Relaxed structures: P-4m2 AlInAs2(001) [zincblende (100)] on P42/mnm ZnF2(100)

6 cells of AlInAs2(001) on 7 of ZnF2(100), with [1-10] along [01-1]; the film is strained by +4.6% and −4.6% in the plane and +0.1% along its normal. The learned potential PET-MAD placed the film on the substrate, for up to three pairs of terminations. DFT then relaxed up to 6 Å on each side of the interface, with the rest of the substrate held and the rest of the film rigid, and the same atoms of each slab alone.

The interface (24 Al, 48 As, 112 F, 24 In and 56 Zn atoms), relaxed in r2SCAN+rVV10:
264
Lattice="3.132 4.683 0 -15.6601 9.3659 0 0 0 56" pbc="T T F"
F -0.003 1.724 6.995
F -9.399 6.407 6.995
F -6.267 6.407 6.995
F -3.135 6.407 6.995
F -0.003 6.407 6.995
F -12.531 11.091 6.995
F -9.399 11.091 6.995
Zn -1.568 2.306 7.968
Zn -10.964 6.989 7.968
Zn -7.832 6.989 7.968
Zn -4.7 6.989 7.968
Zn -1.568 6.989 7.968
Zn -14.096 11.672 7.968
Zn -10.964 11.672 7.968
F -3.133 3.37 8.845
F -0.001 3.37 8.845
F -12.529 8.053 8.845
F -9.397 8.053 8.845
F -6.265 8.053 8.845
F -3.133 8.053 8.845
F -12.529 12.736 8.845
F -1.564 0.973 9.459
F -7.829 5.656 9.459
F -4.697 5.656 9.459
F -1.565 5.656 9.459
F -14.093 10.339 9.459
F -10.961 10.339 9.459
F -7.829 10.339 9.459
Zn 0.001 0.006 10.343
Zn -6.263 4.689 10.343
Zn -3.131 4.689 10.343
Zn 0.001 4.689 10.343
Zn -12.527 9.372 10.343
Zn -9.395 9.372 10.343
Zn -6.263 9.372 10.343
F -4.696 3.748 11.247
F -1.564 3.748 11.247
F 1.568 3.747 11.247
F -14.092 8.43 11.247
F -10.96 8.43 11.247
F -7.828 8.43 11.247
F -4.696 8.43 11.247
F 0 1.41 11.781
F -9.396 6.093 11.781
F -6.264 6.093 11.781
F -3.132 6.093 11.781
F 0 6.093 11.781
F -12.528 10.775 11.781
F -9.396 10.775 11.781
Zn -1.566 2.341 12.688
Zn 1.566 2.341 12.688
Zn -10.962 7.024 12.688
Zn -7.83 7.024 12.688
Zn -4.698 7.024 12.688
Zn -1.566 7.024 12.688
Zn -10.962 11.707 12.688
F -3.132 3.265 13.611
F 0 3.265 13.611
F -12.528 7.948 13.611
F -9.396 7.948 13.611
F -6.264 7.948 13.611
F -3.132 7.948 13.611
F -12.528 12.631 13.611
F -7.83 5.606 14.106
F -4.698 5.606 14.106
F -1.566 5.606 14.106
F 1.566 5.606 14.106
F -14.094 10.289 14.106
F -10.962 10.289 14.106
F -7.83 10.289 14.106
Zn 0 0 15.029
Zn -6.264 4.683 15.029
Zn -3.132 4.683 15.029
Zn 0 4.683 15.029
Zn -12.528 9.366 15.029
Zn -9.396 9.366 15.029
Zn -6.264 9.366 15.029
F -4.698 3.76 15.953
F -1.566 3.759 15.953
F 1.566 3.759 15.953
F -14.094 8.443 15.953
F -10.962 8.443 15.953
F -7.83 8.443 15.953
F -4.698 8.443 15.953
F 0 1.418 16.447
F -9.396 6.101 16.447
F -6.264 6.101 16.447
F -3.132 6.101 16.447
F 0 6.101 16.447
F -12.528 10.784 16.447
F -9.396 10.784 16.447
Zn -1.566 2.341 17.371
Zn 1.566 2.341 17.371
Zn -10.962 7.024 17.371
Zn -7.83 7.024 17.371
Zn -4.698 7.024 17.371
Zn -1.566 7.024 17.371
Zn -10.962 11.707 17.371
F -3.132 3.265 18.294
F 0 3.265 18.294
F -12.528 7.948 18.294
F -9.396 7.948 18.294
F -6.264 7.948 18.294
F -3.132 7.948 18.294
F -12.528 12.631 18.294
F -7.83 5.606 18.789
F -4.698 5.606 18.789
F -1.566 5.606 18.789
F 1.566 5.606 18.789
F -14.094 10.289 18.789
F -10.962 10.289 18.789
F -7.83 10.289 18.789
Zn 0 0 19.712
Zn -6.264 4.683 19.712
Zn -3.132 4.683 19.712
Zn 0 4.683 19.712
Zn -12.528 9.366 19.712
Zn -9.396 9.366 19.712
Zn -6.264 9.366 19.712
F -4.684 3.746 20.623
F -1.569 3.76 20.623
F 1.555 3.766 20.605
F -10.97 8.445 20.642
F -7.814 8.431 20.622
F -4.693 8.392 20.587
F -10.976 13.119 20.622
F -0.042 1.417 21.148
F -9.358 6.115 21.145
F -12.572 10.796 21.104
F -6.271 6.024 21.21
F -3.104 6.062 21.18
F -0.013 6.088 21.186
F -9.364 10.764 21.152
Zn 1.539 2.363 22.002
Zn -4.672 6.984 22.027
Zn -10.973 11.66 22.005
Zn -1.595 2.398 22.067
Zn -10.93 7.039 22.104
Zn -7.848 7.07 22.106
Zn -1.558 7.054 22.087
F 0.001 3.361 22.911
F -6.192 7.942 22.896
F -12.597 7.952 22.91
F -3.13 8.039 22.904
F -9.388 8.109 22.942
F -12.566 12.687 22.927
F -3.146 3.362 23.004
F -1.59 1.05 23.538
F -14.169 10.441 23.514
F -11.149 10.358 23.471
F -7.599 10.385 23.542
F -7.832 5.713 23.622
F -4.624 5.718 23.648
F -1.592 5.811 23.66
Zn -6.256 4.733 24.328
Zn 3.111 4.683 24.327
Zn -12.594 9.364 24.31
Zn -0.04 4.715 24.36
Zn -6.217 9.208 24.432
Zn -3.138 4.636 24.599
Zn -9.371 9.335 24.569
F -11.104 8.385 25.191
F -7.746 8.35 25.183
F -1.514 3.897 25.282
F -4.584 8.524 25.357
F -14.136 8.825 25.403
F -4.815 4.001 25.493
F 1.543 4.184 25.45
In -9.185 11.327 26.197
In -3.148 8.158 27.44
In 2.131 4.625 27.73
As -2.593 5.764 28.015
As -1.555 2.348 28.116
As -6.815 5.821 28.142
As -12.929 11.63 28.229
As -7.931 9.872 28.334
As -11.813 7.643 28.551
Al -4.673 5.71 29.529
Al -0.519 6.403 29.48
Al 0.521 2.392 29.601
Al -9.773 8.769 29.606
Al -5.651 9.718 29.553
Al -11.003 12.425 29.655
As -4.166 3.691 30.925
As 0.024 4.437 30.938
As -5.206 7.675 30.936
As -9.337 6.858 31.047
As -14.584 9.797 30.977
As -10.442 10.575 31.082
In -2.066 4.051 32.535
In 2.11 4.832 32.535
In -7.286 7.173 32.535
In -3.11 7.954 32.535
In -12.506 10.295 32.535
In -8.33 11.076 32.535
As -1.546 2.099 34.182
As -6.766 5.221 34.182
As -2.59 6.002 34.182
As -11.985 8.343 34.182
As -7.809 9.124 34.182
As -13.03 12.246 34.182
Al 0.543 2.488 35.492
Al -4.677 5.61 35.492
Al -0.501 6.391 35.492
Al -9.897 8.732 35.492
Al -5.721 9.513 35.492
Al -10.941 12.635 35.492
As -4.153 3.66 36.887
As 0.023 4.44 36.887
As -9.373 6.782 36.887
As -5.197 7.562 36.887
As -14.593 9.904 36.887
As -10.417 10.684 36.887
In -2.066 4.051 38.442
In 2.11 4.832 38.442
In -7.286 7.173 38.442
In -3.11 7.954 38.442
In -12.506 10.295 38.442
In -8.33 11.076 38.442
As -1.546 2.099 40.089
As -6.766 5.221 40.089
As -2.59 6.002 40.089
As -11.985 8.343 40.089
As -7.809 9.124 40.089
As -13.03 12.246 40.089
Al 0.543 2.488 41.399
Al -4.677 5.61 41.399
Al -0.501 6.391 41.399
Al -9.897 8.732 41.399
Al -5.721 9.513 41.399
Al -10.941 12.635 41.399
As -4.153 3.66 42.794
As 0.023 4.44 42.794
As -9.373 6.782 42.794
As -5.197 7.562 42.794
As -14.593 9.904 42.794
As -10.417 10.684 42.794
In -2.066 4.051 44.349
In 2.11 4.832 44.349
In -7.286 7.173 44.349
In -3.11 7.954 44.349
In -12.506 10.295 44.349
In -8.33 11.076 44.349
As -1.536 2.116 45.999
As -6.756 5.238 45.999
As -2.594 5.987 45.999
As -11.976 8.36 45.999
As -7.814 9.109 45.999
As -13.034 12.231 45.999
Al 0.545 2.493 47.348
Al -4.675 5.615 47.348
Al -0.5 6.397 47.309
Al -9.895 8.737 47.348
Al -5.721 9.519 47.309
Al -10.941 12.641 47.309
As -4.496 3.56 48.789
As 0.366 4.549 48.793
As -9.716 6.682 48.789
As -4.854 7.671 48.793
As -14.936 9.804 48.789
As -10.074 10.793 48.793
In -2.064 4.046 48.946
In -7.284 7.168 48.946
In -12.504 10.29 48.946

The strained slab of P-4m2 AlInAs2(001) [zincblende (100)] alone (24 Al, 48 As and 24 In atoms), relaxed in r2SCAN+rVV10:
96
Lattice="3.132 4.683 0 -15.6601 9.3659 0 0 0 34.56" pbc="T T F"
In 2.107 4.877 6.671
In -3.112 7.999 6.672
In -8.333 11.12 6.673
As -1.609 2.562 7.027
As -2.526 5.63 7.027
As -6.829 5.684 7.028
As -12.05 8.806 7.028
As -7.747 8.751 7.027
As -12.967 11.874 7.026
Al -0.502 6.438 8.41
Al -5.723 9.56 8.409
Al -10.943 12.682 8.41
Al 0.543 2.536 8.453
Al -4.677 5.658 8.453
Al -9.897 8.779 8.453
As -4.166 3.692 9.841
As 0.032 4.502 9.841
As -9.386 6.813 9.841
As -5.188 7.624 9.841
As -14.606 9.936 9.841
As -10.408 10.746 9.841
In -2.066 4.097 11.39
In 2.11 4.878 11.39
In -7.287 7.219 11.39
In -3.11 8 11.39
In -12.507 10.341 11.39
In -8.331 11.122 11.39
As -1.546 2.146 13.037
As -6.766 5.268 13.037
As -2.59 6.048 13.037
As -11.986 8.389 13.037
As -7.81 9.17 13.037
As -13.03 12.292 13.037
Al 0.543 2.534 14.347
Al -4.677 5.656 14.347
Al -0.501 6.437 14.347
Al -9.897 8.778 14.347
Al -5.721 9.559 14.347
Al -10.941 12.681 14.347
As -4.154 3.706 15.742
As 0.022 4.486 15.742
As -9.374 6.828 15.742
As -5.198 7.608 15.742
As -14.594 9.95 15.742
As -10.418 10.73 15.742
In -2.066 4.097 17.297
In 2.11 4.878 17.297
In -7.287 7.219 17.297
In -3.11 8 17.297
In -12.507 10.341 17.297
In -8.331 11.122 17.297
As -1.546 2.146 18.944
As -6.766 5.268 18.944
As -2.59 6.048 18.944
As -11.986 8.389 18.944
As -7.81 9.17 18.944
As -13.03 12.292 18.944
Al 0.543 2.534 20.255
Al -4.677 5.656 20.255
Al -0.501 6.437 20.255
Al -9.897 8.778 20.255
Al -5.721 9.559 20.255
Al -10.941 12.681 20.255
As -4.154 3.706 21.649
As 0.022 4.486 21.649
As -9.374 6.828 21.649
As -5.198 7.608 21.649
As -14.594 9.95 21.649
As -10.418 10.73 21.649
In -2.066 4.097 23.204
In 2.11 4.878 23.204
In -7.287 7.219 23.204
In -3.11 8 23.204
In -12.507 10.341 23.204
In -8.331 11.122 23.204
As -1.537 2.162 24.854
As -6.757 5.284 24.854
As -2.594 6.033 24.854
As -11.977 8.406 24.854
As -7.814 9.155 24.854
As -13.034 12.277 24.854
Al 0.545 2.539 26.203
Al -4.675 5.661 26.203
Al -0.501 6.443 26.164
Al -9.896 8.783 26.203
Al -5.721 9.565 26.164
Al -10.941 12.687 26.164
As -4.497 3.606 27.644
As 0.366 4.595 27.648
As -9.716 6.728 27.644
As -4.854 7.717 27.648
As -14.937 9.85 27.644
As -10.074 10.839 27.648
In -2.064 4.093 27.801
In -7.284 7.215 27.801
In -12.504 10.336 27.801
